Relaxed structures from a DFT study of CoH adsorbed on Si-terminated CoSi2(111)

They can include metastable forms and reference structures, such as a clean host or a free molecule. Learned potentials proposed many of the starting structures, and made any amorphous part.

A slab (Co37HSi72), relaxed in rev-vdW-DF2 with the first 54 atoms held:
110
Lattice="11.3475 0 0 -5.6737 9.8272 0 0 0 25" pbc="T T F"
Si 0 2.184 6
Si 3.783 2.184 6
Si 7.565 2.184 6
Si -1.891 5.46 6
Si 1.891 5.46 6
Si 5.674 5.46 6
Si -3.782 8.735 6
Si 0 8.735 6
Si 3.783 8.735 6
Co 1.891 1.092 6.772
Co 5.674 1.092 6.772
Co 9.456 1.092 6.772
Co 0 4.368 6.772
Co 3.783 4.368 6.772
Co 7.565 4.368 6.772
Co -1.891 7.643 6.772
Co 1.891 7.643 6.772
Co 5.674 7.643 6.772
Si 0 0 7.544
Si 3.783 0 7.544
Si 7.565 0 7.544
Si -1.891 3.276 7.544
Si 1.891 3.276 7.544
Si 5.674 3.276 7.544
Si -3.783 6.552 7.544
Si 0 6.552 7.544
Si 3.783 6.552 7.544
Si 1.891 1.092 9.088
Si 5.674 1.092 9.088
Si 9.456 1.092 9.088
Si 0 4.368 9.088
Si 3.783 4.368 9.088
Si 7.565 4.368 9.088
Si -1.891 7.643 9.088
Si 1.891 7.643 9.088
Si 5.674 7.643 9.088
Co 0 0 9.861
Co 3.783 0 9.861
Co 7.565 0 9.861
Co -1.891 3.276 9.861
Co 1.891 3.276 9.861
Co 5.674 3.276 9.861
Co -3.783 6.552 9.861
Co 0 6.552 9.861
Co 3.783 6.552 9.861
Si 0 2.184 10.633
Si 3.783 2.184 10.633
Si 7.565 2.184 10.633
Si -1.891 5.46 10.633
Si 1.891 5.46 10.633
Si 5.674 5.46 10.633
Si -3.782 8.735 10.633
Si 0 8.735 10.633
Si 3.783 8.735 10.633
Si -1.863 3.254 12.193
Si 1.921 3.262 12.198
Si 5.695 3.255 12.197
Si -3.759 6.536 12.195
Si 0.03 6.535 12.192
Si 3.811 6.536 12.182
Si -5.64 9.814 12.176
Si -1.859 9.81 12.198
Si 1.92 9.811 12.181
Co 0.028 2.164 12.944
Co 7.583 2.161 12.944
Co -1.87 5.444 12.928
Co 5.689 5.442 12.941
Co 1.924 5.453 12.947
Co -3.76 8.727 12.941
Co 0.035 8.724 12.949
Co 3.813 8.725 12.921
Co 3.802 2.165 12.953
Si 1.907 1.077 13.743
Si 5.69 1.079 13.733
Si 9.478 1.096 13.718
Si 0.024 4.358 13.704
Si 3.8 4.353 13.73
Si 7.581 4.353 13.708
Si -1.869 7.635 13.705
Si 1.906 7.628 13.733
Si 5.709 7.625 13.716
Si 3.799 8.724 15.128
Si -1.864 5.449 15.245
Si 0.011 2.178 15.261
Si 3.79 2.16 15.273
Si 7.589 2.162 15.26
Si 1.919 5.472 15.271
Si 5.689 5.452 15.258
Si -3.764 8.71 15.259
Si 0.046 8.714 15.271
Co 5.697 1.071 16.048
Co 9.478 1.081 16.023
Co 7.577 4.35 16.006
Co 0.031 4.361 16
Co 3.8 4.36 16.044
Co -1.863 7.638 16
Co 5.691 7.631 16.024
Co 1.887 1.063 16.07
Co 1.947 7.649 16.064
Si -1.871 3.286 16.661
Si 1.902 3.265 16.696
Si 5.685 3.263 16.684
Si -3.751 6.534 16.656
Si 0.021 6.544 16.681
Si -1.878 9.814 16.7
Si 0.05 0.013 16.837
Si 7.541 0.013 16.839
Si 3.798 6.491 16.84
Co 3.841 8.747 17.352
H 4.934 9.376 18.323

A slab (Co37HSi72), relaxed in rev-vdW-DF2 with the first 54 atoms held:
110
Lattice="11.3475 0 0 -5.6737 9.8272 0 0 0 25" pbc="T T F"
Si 0 2.184 6
Si 3.783 2.184 6
Si 7.565 2.184 6
Si -1.891 5.46 6
Si 1.891 5.46 6
Si 5.674 5.46 6
Si -3.782 8.735 6
Si 0 8.735 6
Si 3.783 8.735 6
Co 1.891 1.092 6.772
Co 5.674 1.092 6.772
Co 9.456 1.092 6.772
Co 0 4.368 6.772
Co 3.783 4.368 6.772
Co 7.565 4.368 6.772
Co -1.891 7.643 6.772
Co 1.891 7.643 6.772
Co 5.674 7.643 6.772
Si 0 0 7.544
Si 3.783 0 7.544
Si 7.565 0 7.544
Si -1.891 3.276 7.544
Si 1.891 3.276 7.544
Si 5.674 3.276 7.544
Si -3.783 6.552 7.544
Si 0 6.552 7.544
Si 3.783 6.552 7.544
Si 1.891 1.092 9.088
Si 5.674 1.092 9.088
Si 9.456 1.092 9.088
Si 0 4.368 9.088
Si 3.783 4.368 9.088
Si 7.565 4.368 9.088
Si -1.891 7.643 9.088
Si 1.891 7.643 9.088
Si 5.674 7.643 9.088
Co 0 0 9.861
Co 3.783 0 9.861
Co 7.565 0 9.861
Co -1.891 3.276 9.861
Co 1.891 3.276 9.861
Co 5.674 3.276 9.861
Co -3.783 6.552 9.861
Co 0 6.552 9.861
Co 3.783 6.552 9.861
Si 0 2.184 10.633
Si 3.783 2.184 10.633
Si 7.565 2.184 10.633
Si -1.891 5.46 10.633
Si 1.891 5.46 10.633
Si 5.674 5.46 10.633
Si -3.782 8.735 10.633
Si 0 8.735 10.633
Si 3.783 8.735 10.633
Si -1.858 3.256 12.185
Si 1.921 3.259 12.181
Si 5.699 3.258 12.197
Si -3.755 6.538 12.197
Si 0.027 6.533 12.189
Si 3.811 6.534 12.195
Si -5.645 9.809 12.181
Si -1.869 9.814 12.196
Si 1.92 9.812 12.189
Co 0.034 2.163 12.933
Co 7.597 2.176 12.942
Co -1.869 5.435 12.942
Co 1.916 5.437 12.937
Co 5.7 5.444 12.947
Co 0.021 8.723 12.926
Co 3.814 8.724 12.937
Co 3.798 2.174 12.951
Co -3.767 8.726 12.951
Si 1.93 1.069 13.748
Si 5.696 1.085 13.707
Si 9.463 1.071 13.724
Si 0.021 4.372 13.724
Si 3.803 4.359 13.729
Si 7.584 4.356 13.734
Si -1.874 7.627 13.706
Si 1.913 7.63 13.695
Si 5.692 7.629 13.729
Si 0.009 2.178 15.135
Si 1.902 5.447 15.246
Si 0.029 8.718 15.237
Si 3.798 8.731 15.245
Si 3.787 2.161 15.271
Si 7.602 2.166 15.26
Si -1.857 5.436 15.26
Si 5.697 5.446 15.266
Si -3.761 8.742 15.271
Co 5.698 1.09 16.003
Co 9.484 1.086 16.048
Co 0.018 4.346 16.048
Co 3.802 4.344 16.047
Co -1.878 7.623 16.003
Co 1.92 7.626 15.992
Co 5.704 7.638 16.047
Co 1.921 1.074 16.109
Co 7.598 4.348 16.054
Si 5.703 3.266 16.689
Si -3.76 6.53 16.689
Si 3.798 6.542 16.678
Si 0.023 6.555 16.672
Si -1.83 9.791 16.659
Si 1.898 9.805 16.672
Si 9.447 3.28 16.818
Si 1.94 3.391 16.833
Si 5.597 9.726 16.833
Co 0.09 2.131 17.327
H 1.453 1.332 17.735
